Relaxed structures from a DFT study of F on O's site next to a vacancy of O in Al2O3 (R-3c)

They can include metastable forms and reference structures, such as a clean host or a free molecule. Learned potentials proposed many of the starting structures, and made any amorphous part.

A periodic cell (Al76FO112, charge +1), relaxed in HSE06:
189
Lattice="4.7529 10.9763 -4.3267 7.1293 -9.6043 -4.3267 -11.8822 -1.372 -4.3267" pbc="T T T"
O -0.73 -1.485 -11.9
O 1.643 0.118 -11.905
O -0.926 1.373 -11.9
Al -0.003 0 -11.058
Al 0.001 -2.74 -10.576
Al -2.379 1.373 -10.57
Al 2.376 1.372 -10.579
O -1.626 -5.344 -9.718
O -3.822 -4.125 -9.743
O 0.924 -4.111 -9.732
O 3.11 -2.862 -9.73
O -1.649 -2.849 -9.736
O -4.025 -1.264 -9.735
O 0.729 -1.259 -9.738
O 5.485 -1.271 -9.733
O -1.455 0.003 -9.734
O 3.3 -0.001 -9.739
O -4.028 1.259 -9.732
O 0.728 1.262 -9.736
O 5.48 1.256 -9.735
O -1.648 2.857 -9.731
O 3.103 2.856 -9.735
O -3.831 4.116 -9.73
O 0.922 4.117 -9.735
O -1.647 5.375 -9.732
Al -4.753 -5.485 -8.89
Al 0.019 -5.479 -8.876
Al -2.376 -1.368 -8.894
Al 2.379 -1.372 -8.902
Al 7.135 -1.403 -8.898
Al -4.75 2.743 -8.895
Al 0.002 2.745 -8.895
Al 4.75 2.74 -8.895
Al -2.377 6.859 -8.89
Al -4.75 -8.239 -8.4
Al -2.371 -4.103 -8.402
Al 2.376 -4.112 -8.415
Al -4.75 0.002 -8.413
Al -0.001 -0.002 -8.417
Al 4.762 -0.008 -8.417
Al 9.503 -0.002 -8.417
Al -2.372 4.116 -8.407
Al 2.377 4.12 -8.416
Al -4.753 8.235 -8.411
O -0.926 -9.6 -7.58
O -3.104 -8.339 -7.576
O -5.476 -6.749 -7.576
O -0.729 -6.747 -7.576
O -3.294 -5.489 -7.579
O 1.46 -5.488 -7.569
O -5.48 -4.23 -7.574
O -0.723 -4.224 -7.564
O 4.047 -4.242 -7.57
O 6.411 -2.66 -7.566
O -3.107 -2.63 -7.57
O 1.652 -2.635 -7.571
O -5.677 -1.371 -7.572
O -0.921 -1.37 -7.571
O 3.837 -1.38 -7.576
O 8.587 -1.384 -7.578
O -3.106 -0.11 -7.571
O 1.651 -0.116 -7.578
O 6.404 -0.127 -7.569
O -5.488 1.484 -7.572
O -0.723 1.483 -7.565
O 4.027 1.482 -7.572
O 8.775 1.48 -7.571
O -3.299 2.744 -7.568
O 1.459 2.744 -7.571
O 6.205 2.741 -7.568
O -5.484 4.003 -7.566
O -0.72 4.004 -7.558
O 4.021 4.004 -7.561
O 8.772 4.003 -7.566
O -7.86 5.593 -7.571
O -3.102 5.597 -7.565
O 1.652 5.597 -7.564
O -5.676 6.862 -7.572
O -0.92 6.856 -7.562
O -3.105 8.119 -7.571
Al 2.376 1.368 -6.77
Al -7.129 -6.862 -6.726
Al -2.375 -6.858 -6.727
Al 2.363 -6.869 -6.724
Al -4.754 -2.744 -6.727
Al -0.001 -2.739 -6.727
Al 4.764 -2.743 -6.73
Al 9.508 -2.731 -6.731
Al -7.135 1.363 -6.737
Al -2.379 1.371 -6.734
Al 7.129 1.364 -6.731
Al -4.754 5.491 -6.731
Al 0.007 5.491 -6.716
Al 4.758 5.499 -6.738
Al -2.379 9.604 -6.734
Al 2.38 -1.389 -6.263
Al 7.137 -1.377 -6.253
Al -4.762 2.739 -6.252
Al 0.002 2.735 -6.251
Al 4.758 2.742 -6.25
Al 2.371 6.882 -6.262
Al 2.375 -9.613 -6.247
Al -4.753 -5.488 -6.246
Al -0.002 -5.483 -6.24
Al 4.695 -5.47 -6.225
Al -7.134 -1.378 -6.247
Al -2.38 -1.37 -6.25
Al -9.466 2.821 -6.173
Al -2.373 6.856 -6.247
Al 7.134 6.861 -6.243
O 3.097 -8.119 -5.409
O 0.913 -6.862 -5.406
O 5.639 -6.835 -5.389
O -1.65 -5.598 -5.407
O 3.079 -5.598 -5.401
O 7.866 -5.6 -5.435
O -8.778 -4.001 -5.406
O -4.025 -4.004 -5.407
O 0.726 -4 -5.404
O 5.484 -4.016 -5.415
O 3.303 -2.753 -5.411
O -6.21 -2.746 -5.407
O -1.456 -2.737 -5.407
O -8.783 -1.478 -5.412
O -4.029 -1.482 -5.409
O 0.733 -1.481 -5.41
O 5.491 -1.497 -5.409
O -6.415 0.116 -5.413
O -1.651 0.117 -5.408
O 3.129 0.093 -5.432
O -8.613 1.379 -5.435
O -3.835 1.376 -5.405
O 0.937 1.363 -5.402
O 5.673 1.368 -5.409
O -6.418 2.634 -5.415
O -1.643 2.636 -5.396
O 3.093 2.631 -5.385
O -4.037 4.224 -5.406
O 0.751 4.189 -5.375
O 5.472 4.229 -5.398
O -1.449 5.461 -5.393
O 3.317 5.522 -5.423
O 0.738 6.719 -5.4
O 5.487 6.754 -5.405
O 3.107 8.352 -5.412
O 0.92 9.595 -5.408
Al 4.736 -8.24 -4.553
Al -2.376 -4.112 -4.57
Al 2.366 -4.109 -4.556
Al -9.52 0.002 -4.572
Al -4.759 -0.001 -4.568
Al -0.008 -0.005 -4.569
Al 4.784 -0.018 -4.57
Al -2.404 4.106 -4.581
Al 2.431 4.184 -4.64
Al 4.755 8.241 -4.571
Al 2.421 1.265 -4.169
Al 2.368 -6.861 -4.078
Al -4.756 -2.745 -4.084
Al -0.002 -2.738 -4.086
Al 4.75 -2.749 -4.081
Al -7.131 1.373 -4.085
Al -2.382 1.368 -4.091
Al 4.77 5.499 -4.085
Al -0.034 5.401 -4.031
O 1.461 0.006 -3.252
O 4.011 1.258 -3.255
O 3.788 4.096 -3.253
O 1.647 -5.375 -3.24
O -0.921 -4.108 -3.249
O 3.832 -4.119 -3.244
O -3.105 -2.852 -3.245
O 1.648 -2.853 -3.244
O -5.484 -1.259 -3.247
O 4.024 -1.26 -3.248
O -0.726 -1.245 -3.248
O -3.301 0.003 -3.244
O -5.484 1.261 -3.248
O -0.732 1.282 -3.245
F 1.619 2.748 -3.25
O -3.091 2.866 -3.239
O 1.664 5.312 -3.233
Al -2.376 -1.364 -2.404
Al 2.373 -1.374 -2.398
Al -0.164 2.822 -2.388
Al -0.001 0.02 -1.921
O 0.92 -1.361 -1.085
O -1.653 -0.101 -1.084
O 0.711 1.514 -1.097

A periodic cell (Al76FO112, net moment 1 μB), relaxed in HSE06:
189
Lattice="4.7529 10.9763 -4.3267 7.1293 -9.6043 -4.3267 -11.8822 -1.372 -4.3267" pbc="T T T"
O -0.724 -1.482 -11.902
O 1.65 0.111 -11.899
O -0.918 1.37 -11.897
Al 0 0.001 -11.058
Al -0.003 -2.731 -10.597
Al -2.374 1.367 -10.569
Al 2.373 1.362 -10.577
O 0.922 -4.103 -9.786
O 3.107 -2.847 -9.75
O -1.646 -5.37 -9.744
O -3.832 -4.121 -9.736
O -1.648 -2.856 -9.739
O -4.029 -1.27 -9.726
O 0.728 -1.259 -9.741
O 5.487 -1.259 -9.735
O -1.452 -0.002 -9.728
O 3.298 -0.005 -9.729
O -4.025 1.253 -9.728
O 0.727 1.258 -9.733
O 5.466 1.267 -9.717
O 3.094 2.837 -9.711
O -1.643 2.856 -9.732
O -3.83 4.116 -9.741
O 0.922 4.115 -9.732
O -1.645 5.378 -9.741
Al -4.76 -5.492 -8.895
Al 0.014 -5.461 -8.934
Al -2.377 -1.374 -8.892
Al 2.371 -1.375 -8.895
Al 7.143 -1.362 -8.9
Al -4.746 2.743 -8.9
Al -0.001 2.739 -8.891
Al -2.373 6.864 -8.9
Al 4.66 2.614 -8.766
Al 2.388 -4.116 -8.455
Al -4.758 -8.235 -8.415
Al -2.38 -4.119 -8.424
Al -4.755 -0.005 -8.403
Al -0.002 -0.003 -8.414
Al 4.759 -0.048 -8.408
Al 9.506 0.004 -8.413
Al -2.371 4.117 -8.416
Al 2.363 4.113 -8.4
Al -4.747 8.237 -8.419
O -0.924 -9.598 -7.566
O -3.111 -8.349 -7.567
O -0.766 -6.75 -7.593
O -5.477 -6.749 -7.571
O -3.296 -5.485 -7.569
O -5.485 -4.23 -7.573
O -0.693 -4.23 -7.596
O 4.059 -4.212 -7.595
O -3.101 -2.639 -7.57
O 1.648 -2.63 -7.581
O 6.41 -2.631 -7.57
O -5.675 -1.377 -7.561
O -0.922 -1.375 -7.571
O 3.83 -1.388 -7.568
O 8.588 -1.371 -7.573
O -3.105 -0.116 -7.568
O 1.644 -0.118 -7.568
O 6.403 -0.119 -7.565
O -5.481 1.484 -7.568
O -0.727 1.481 -7.572
O -3.291 2.735 -7.591
O 1.451 2.735 -7.563
O -5.477 4.006 -7.589
O -0.724 4.008 -7.573
O 8.795 4.008 -7.554
O -7.858 5.604 -7.585
O -3.094 5.615 -7.595
O 1.646 5.604 -7.574
O -5.67 6.866 -7.593
O -0.915 6.874 -7.574
O -3.098 8.132 -7.574
O 4.01 1.423 -7.529
O 8.793 1.469 -7.538
O 6.187 2.721 -7.525
O 3.982 3.964 -7.516
Al 2.229 -6.467 -7.129
Al -4.744 5.494 -6.762
Al -7.123 -6.859 -6.726
Al -2.392 -6.868 -6.727
Al 4.76 -2.754 -6.728
Al -4.753 -2.747 -6.727
Al 0.01 -2.734 -6.731
Al 9.508 -2.742 -6.739
Al -7.129 1.371 -6.727
Al -2.373 1.371 -6.732
Al 2.356 1.355 -6.705
Al 7.134 1.361 -6.718
Al 0.001 5.497 -6.731
Al 4.75 5.469 -6.732
Al -2.367 9.618 -6.726
Al -4.752 -5.485 -6.251
Al -0.035 -5.464 -6.291
Al 4.728 -5.505 -6.259
Al -4.741 2.754 -6.272
Al -2.372 6.869 -6.26
Al 7.129 6.854 -6.261
Al 2.378 -9.504 -6.228
Al -7.128 -1.368 -6.242
Al -2.38 -1.372 -6.247
Al 2.378 -1.383 -6.247
Al 7.129 -1.378 -6.25
Al -9.508 2.744 -6.249
Al 0.001 2.747 -6.249
Al 4.757 2.735 -6.19
Al 2.382 6.864 -6.248
O 3.042 -5.608 -5.453
O -3.968 4.243 -5.498
O 5.664 -6.862 -5.412
O -1.643 -5.609 -5.404
O 7.857 -5.6 -5.405
O -8.776 -4.004 -5.419
O -4.026 -4.001 -5.41
O 0.712 -3.998 -5.412
O 5.471 -4.019 -5.408
O 3.292 -2.755 -5.409
O -6.207 -2.738 -5.404
O -1.46 -2.75 -5.414
O -8.778 -1.481 -5.407
O -4.026 -1.474 -5.401
O 0.724 -1.483 -5.407
O 5.478 -1.493 -5.406
O -6.402 0.125 -5.402
O -1.654 0.113 -5.407
O 3.096 0.098 -5.393
O -8.583 1.374 -5.409
O -3.833 1.384 -5.412
O 0.916 1.37 -5.402
O 5.671 1.357 -5.382
O -1.641 2.632 -5.416
O 3.1 2.617 -5.384
O -6.389 2.652 -5.407
O 0.732 4.23 -5.41
O 5.481 4.226 -5.396
O -1.441 5.5 -5.421
O 3.297 5.487 -5.405
O 5.481 6.743 -5.422
O 0.736 6.754 -5.409
O 3.104 8.347 -5.411
O 0.917 9.622 -5.41
O 3.095 -8.147 -5.298
F 0.755 -6.967 -5.134
Al 4.751 -8.242 -4.561
Al -2.383 -4.115 -4.564
Al 2.361 -4.132 -4.58
Al -9.508 0.003 -4.566
Al -4.754 0.02 -4.555
Al -0.009 0 -4.564
Al 4.748 -0.015 -4.555
Al -2.359 4.13 -4.589
Al 2.374 4.115 -4.562
Al 4.756 8.232 -4.581
Al 2.427 -6.911 -4.091
Al 4.744 -2.755 -4.088
Al -4.755 -2.721 -4.08
Al -0.008 -2.744 -4.084
Al -7.137 1.381 -4.079
Al -2.383 1.388 -4.086
Al 2.374 1.367 -4.071
Al 0.004 5.492 -4.086
Al 4.753 5.489 -4.09
O 1.642 -5.413 -3.269
O 3.824 -4.131 -3.254
O -3.113 2.89 -3.283
O -0.913 4.115 -3.252
O -0.923 -4.126 -3.247
O 1.644 -2.868 -3.248
O -3.105 -2.848 -3.246
O -0.739 -1.259 -3.247
O 4.024 -1.268 -3.243
O -5.482 -1.221 -3.242
O -3.306 0.032 -3.236
O 1.449 -0.003 -3.241
O -5.488 1.345 -3.239
O -0.734 1.264 -3.244
O 4.024 1.255 -3.234
O 1.648 2.855 -3.238
O 3.835 4.116 -3.241
O 1.651 5.376 -3.245
Al -2.396 -1.357 -2.399
Al 2.373 -1.379 -2.406
Al -0.005 2.748 -2.404
Al -0.004 0.001 -1.923
O 0.922 -1.371 -1.09
O -1.646 -0.112 -1.078
O 0.725 1.485 -1.081

A periodic cell (Al76FO112, charge -1), relaxed in HSE06:
189
Lattice="4.7529 10.9763 -4.3267 7.1293 -9.6043 -4.3267 -11.8822 -1.372 -4.3267" pbc="T T T"
O -0.723 -1.477 -11.906
O 1.647 0.109 -11.901
O -0.919 1.37 -11.896
Al 0 0.003 -11.057
Al -0.006 -2.725 -10.608
Al -2.377 1.367 -10.566
Al 2.373 1.36 -10.579
O -1.635 -5.356 -9.754
O 0.914 -4.086 -9.834
O 3.109 -2.842 -9.759
O -3.83 -4.121 -9.736
O -1.649 -2.848 -9.745
O -4.028 -1.276 -9.721
O 0.726 -1.255 -9.745
O 5.489 -1.267 -9.733
O -1.451 0 -9.724
O 3.297 -0.01 -9.73
O -4.02 1.246 -9.716
O 0.726 1.258 -9.733
O 5.464 1.252 -9.711
O 3.094 2.829 -9.706
O -1.641 2.856 -9.734
O -3.829 4.116 -9.741
O 0.92 4.113 -9.735
O -1.642 5.377 -9.743
Al -4.76 -5.489 -8.897
Al 0.056 -5.447 -8.907
Al -2.375 -1.377 -8.888
Al 2.369 -1.381 -8.894
Al 7.148 -1.362 -8.902
Al -4.744 2.74 -8.897
Al -0.001 2.739 -8.891
Al -2.372 6.863 -8.904
Al 4.649 2.582 -8.746
Al 2.391 -4.132 -8.471
Al -4.761 -8.234 -8.417
Al -2.365 -4.126 -8.426
Al 4.762 -0.06 -8.408
Al -4.757 -0.007 -8.396
Al -0.002 -0.003 -8.412
Al 9.505 0.005 -8.415
Al -2.373 4.117 -8.417
Al 2.367 4.112 -8.404
Al -4.745 8.24 -8.423
O -0.849 -6.772 -7.671
O -0.93 -9.605 -7.568
O -3.123 -8.359 -7.565
O -5.48 -6.75 -7.572
O -3.306 -5.479 -7.569
O -5.488 -4.229 -7.573
O -0.694 -4.224 -7.595
O 4.09 -4.194 -7.609
O -3.099 -2.642 -7.571
O 1.648 -2.615 -7.585
O 6.418 -2.63 -7.57
O -5.673 -1.382 -7.558
O -0.922 -1.374 -7.57
O 3.832 -1.388 -7.566
O 8.593 -1.372 -7.575
O -3.105 -0.12 -7.565
O 1.643 -0.111 -7.57
O 6.406 -0.126 -7.561
O -5.481 1.483 -7.568
O -0.728 1.481 -7.571
O -3.287 2.727 -7.603
O 1.449 2.735 -7.563
O -5.476 4.005 -7.601
O -0.724 4.009 -7.575
O -7.863 5.611 -7.601
O -3.091 5.626 -7.612
O 1.645 5.604 -7.576
O -5.668 6.873 -7.61
O -0.911 6.874 -7.576
O -3.096 8.135 -7.577
O 4.006 1.404 -7.519
O 8.801 1.46 -7.524
O 6.194 2.693 -7.476
O 3.965 3.952 -7.49
O 8.792 4.004 -7.547
Al 2.122 -6.353 -7.159
Al -4.746 5.498 -6.772
Al -7.127 -6.86 -6.729
Al -2.393 -6.868 -6.742
Al 4.765 -2.755 -6.729
Al -4.75 -2.749 -6.727
Al 0.012 -2.74 -6.73
Al 9.514 -2.744 -6.738
Al -7.128 1.369 -6.724
Al -2.376 1.371 -6.726
Al 2.353 1.355 -6.701
Al 7.141 1.35 -6.707
Al 0.003 5.498 -6.731
Al 4.749 5.464 -6.733
Al -2.365 9.617 -6.727
Al -4.751 -5.486 -6.254
Al -0.003 -5.493 -6.264
Al 4.711 -5.509 -6.268
Al 7.132 -1.383 -6.25
Al -4.74 2.764 -6.267
Al -2.372 6.865 -6.263
Al 2.385 6.865 -6.251
Al 7.128 6.854 -6.265
Al 2.372 -9.479 -6.236
Al -7.128 -1.37 -6.244
Al -2.381 -1.369 -6.244
Al 2.373 -1.384 -6.25
Al -9.498 2.75 -6.241
Al -0.001 2.749 -6.249
Al 4.767 2.729 -6.179
O -3.924 4.255 -5.567
O 5.666 -6.861 -5.412
O -1.647 -5.617 -5.401
O 3.07 -5.583 -5.43
O 7.861 -5.599 -5.403
O -8.775 -4.001 -5.422
O -4.026 -4.002 -5.41
O 5.476 -4.017 -5.408
O 0.706 -3.946 -5.39
O -6.207 -2.741 -5.407
O -1.469 -2.743 -5.411
O 3.294 -2.75 -5.407
O -8.78 -1.483 -5.409
O -4.03 -1.472 -5.4
O 0.719 -1.46 -5.408
O 5.481 -1.494 -5.406
O -6.408 0.117 -5.411
O -1.659 0.117 -5.407
O 3.091 0.095 -5.391
O 5.671 1.347 -5.365
O -8.591 1.356 -5.432
O -3.833 1.386 -5.417
O 0.914 1.376 -5.401
O -6.393 2.647 -5.42
O -1.64 2.633 -5.416
O 3.102 2.612 -5.379
O 0.736 4.23 -5.413
O 5.481 4.227 -5.391
O -1.432 5.501 -5.426
O 3.296 5.488 -5.404
O 5.48 6.744 -5.425
O 0.741 6.755 -5.41
O 3.105 8.35 -5.416
O 0.917 9.623 -5.411
O 3.107 -8.168 -5.272
F 0.786 -7.04 -5
Al 4.752 -8.241 -4.555
Al -2.379 -4.117 -4.568
Al 2.356 -4.131 -4.583
Al -9.51 0.003 -4.569
Al -4.767 0.03 -4.551
Al -0.018 0.009 -4.565
Al 4.745 -0.02 -4.553
Al -2.368 4.133 -4.59
Al 2.376 4.114 -4.56
Al 4.757 8.234 -4.587
Al 2.418 -6.919 -4.104
Al 4.743 -2.759 -4.091
Al -4.754 -2.719 -4.081
Al -0.006 -2.736 -4.086
Al -7.147 1.389 -4.076
Al -2.402 1.406 -4.074
Al 2.374 1.368 -4.069
Al 0.003 5.49 -4.086
Al 4.753 5.491 -4.091
O 1.643 -5.405 -3.258
O -5.494 1.317 -3.265
O -3.131 2.905 -3.283
O -0.906 4.112 -3.255
O -0.925 -4.126 -3.246
O 3.826 -4.124 -3.245
O 1.645 -2.858 -3.241
O -3.105 -2.848 -3.246
O -0.742 -1.255 -3.246
O 4.023 -1.268 -3.244
O -5.484 -1.232 -3.242
O -3.306 0.033 -3.235
O 1.447 0.002 -3.239
O -0.739 1.268 -3.244
O 4.024 1.25 -3.237
O 1.646 2.857 -3.241
O 3.834 4.116 -3.245
O 1.652 5.376 -3.246
Al -2.402 -1.353 -2.399
Al 2.372 -1.376 -2.406
Al -0.005 2.752 -2.404
Al -0.007 0.003 -1.926
O 0.919 -1.367 -1.094
O -1.644 -0.111 -1.076
O 0.723 1.485 -1.083

A periodic cell (Al76FO112, charge +1), relaxed in DD-r2SCAN (32.2% exact exchange):
189
Lattice="4.7188 10.8976 -4.2966 7.0782 -9.5354 -4.2966 -11.797 -1.3622 -4.2966" pbc="T T T"
O -0.726 -1.475 -11.818
O 1.63 0.115 -11.822
O -0.919 1.362 -11.818
Al -0.004 -0.001 -10.981
Al 0 -2.722 -10.503
Al -2.363 1.362 -10.498
Al 2.359 1.361 -10.507
O -1.615 -5.308 -9.652
O -3.796 -4.097 -9.676
O 0.916 -4.083 -9.665
O -1.638 -2.829 -9.668
O 3.088 -2.842 -9.663
O -3.997 -1.256 -9.668
O 0.724 -1.252 -9.67
O 5.445 -1.263 -9.666
O -1.446 0.002 -9.667
O 3.275 -0.002 -9.671
O -3.999 1.249 -9.665
O 5.44 1.247 -9.667
O 0.723 1.253 -9.669
O -1.636 2.834 -9.664
O 3.081 2.834 -9.668
O -3.805 4.086 -9.663
O 0.914 4.087 -9.668
O -1.636 5.336 -9.665
Al -4.72 -5.447 -8.828
Al 0.018 -5.441 -8.814
Al -2.36 -1.359 -8.832
Al 2.362 -1.364 -8.839
Al 7.083 -1.392 -8.835
Al -4.717 2.723 -8.832
Al 0.001 2.725 -8.833
Al 4.716 2.719 -8.833
Al -2.36 6.808 -8.828
Al 2.359 -4.084 -8.357
Al -4.717 0.001 -8.356
Al -0.002 -0.003 -8.359
Al 4.727 -0.009 -8.359
Al 9.434 -0.003 -8.359
Al -2.355 4.085 -8.35
Al 2.36 4.09 -8.358
Al -4.719 8.175 -8.354
Al -4.717 -8.18 -8.343
Al -2.355 -4.075 -8.345
O -0.919 -9.533 -7.527
O -3.082 -8.279 -7.524
O -5.438 -6.703 -7.524
O -0.725 -6.7 -7.524
O -3.27 -5.451 -7.527
O 1.45 -5.45 -7.517
O -5.441 -4.199 -7.522
O -0.719 -4.194 -7.512
O 4.016 -4.211 -7.517
O -3.085 -2.613 -7.518
O 1.639 -2.618 -7.518
O 6.364 -2.642 -7.514
O -5.636 -1.362 -7.519
O -0.915 -1.361 -7.519
O 3.809 -1.371 -7.524
O 8.525 -1.375 -7.525
O -3.084 -0.11 -7.519
O 1.638 -0.116 -7.525
O 6.357 -0.126 -7.517
O -5.45 1.471 -7.52
O -0.719 1.471 -7.513
O 3.997 1.47 -7.519
O 8.712 1.468 -7.519
O -3.275 2.723 -7.516
O 1.448 2.724 -7.519
O 6.161 2.72 -7.516
O -5.446 3.973 -7.514
O -0.716 3.975 -7.507
O 3.991 3.975 -7.508
O 8.708 3.974 -7.515
O -7.805 5.551 -7.519
O -3.08 5.555 -7.512
O 1.639 5.555 -7.512
O -5.635 6.812 -7.519
O -0.913 6.806 -7.509
O -3.084 8.06 -7.518
Al -7.078 -6.813 -6.679
Al -2.359 -6.81 -6.68
Al 2.347 -6.82 -6.677
Al -4.72 -2.726 -6.68
Al -0.001 -2.721 -6.68
Al 4.729 -2.724 -6.682
Al 9.439 -2.713 -6.684
Al -7.084 1.352 -6.689
Al -2.363 1.36 -6.687
Al 2.358 1.357 -6.721
Al 7.077 1.353 -6.684
Al -4.72 5.451 -6.683
Al 0.007 5.45 -6.669
Al 4.723 5.459 -6.691
Al -2.363 9.534 -6.686
Al 2.357 -9.544 -6.205
Al -4.719 -5.449 -6.204
Al -0.003 -5.445 -6.199
Al 4.663 -5.432 -6.184
Al -7.083 -1.37 -6.204
Al -2.363 -1.362 -6.207
Al 2.362 -1.38 -6.22
Al 7.085 -1.368 -6.21
Al -4.728 2.719 -6.209
Al 0.001 2.714 -6.209
Al 4.723 2.722 -6.208
Al -2.356 6.805 -6.204
Al 2.354 6.831 -6.219
Al 7.082 6.811 -6.201
Al -9.398 2.798 -6.133
O 3.075 -8.063 -5.372
O 0.906 -6.813 -5.368
O 5.599 -6.787 -5.354
O -1.638 -5.559 -5.369
O 3.058 -5.558 -5.364
O 7.81 -5.561 -5.398
O -8.715 -3.975 -5.369
O -3.996 -3.977 -5.37
O 0.72 -3.973 -5.367
O 5.444 -3.988 -5.376
O -6.166 -2.728 -5.37
O -1.447 -2.719 -5.37
O 3.278 -2.734 -5.374
O -8.72 -1.468 -5.374
O -4.001 -1.472 -5.372
O 0.728 -1.47 -5.373
O 5.451 -1.486 -5.372
O -6.369 0.113 -5.376
O -1.639 0.114 -5.371
O 3.105 0.092 -5.393
O -8.553 1.367 -5.398
O -3.809 1.365 -5.368
O 0.928 1.354 -5.363
O 5.631 1.358 -5.371
O -6.372 2.614 -5.378
O -1.633 2.616 -5.361
O -4.007 4.192 -5.369
O 5.433 4.197 -5.361
O -1.44 5.421 -5.355
O 3.292 5.481 -5.385
O 0.732 6.67 -5.362
O 5.447 6.705 -5.367
O 3.085 8.29 -5.375
O 0.912 9.526 -5.37
O 3.07 2.612 -5.348
O 0.746 4.158 -5.339
Al 2.412 4.153 -4.607
Al 4.703 -8.181 -4.522
Al -2.359 -4.083 -4.538
Al 2.349 -4.081 -4.525
Al -9.452 0 -4.539
Al -4.725 -0.002 -4.535
Al -0.008 -0.006 -4.537
Al 4.748 -0.018 -4.538
Al -2.386 4.074 -4.548
Al 4.72 8.181 -4.538
Al 2.351 -6.813 -4.051
Al -4.722 -2.726 -4.056
Al -0.002 -2.719 -4.059
Al 4.715 -2.73 -4.054
Al 2.402 1.258 -4.138
Al -7.08 1.362 -4.058
Al -2.366 1.357 -4.064
Al 4.734 5.458 -4.058
Al -0.034 5.364 -4.006
O 1.635 -5.338 -3.218
O -0.914 -4.08 -3.227
O 3.804 -4.09 -3.221
O -3.084 -2.832 -3.222
O 1.635 -2.833 -3.221
O -5.445 -1.252 -3.225
O 3.994 -1.253 -3.226
O -0.722 -1.238 -3.225
O -3.277 0.002 -3.222
O 1.451 0.005 -3.23
O 3.981 1.249 -3.232
O -5.445 1.252 -3.226
O -0.727 1.272 -3.223
F 1.606 2.728 -3.226
O -3.07 2.843 -3.218
O 3.76 4.065 -3.231
O 1.651 5.273 -3.212
Al -2.359 -1.355 -2.387
Al 2.356 -1.365 -2.381
Al -0.159 2.798 -2.371
Al -0.002 0.018 -1.909
O 0.912 -1.352 -1.078
O -1.641 -0.101 -1.077
O 0.707 1.501 -1.091
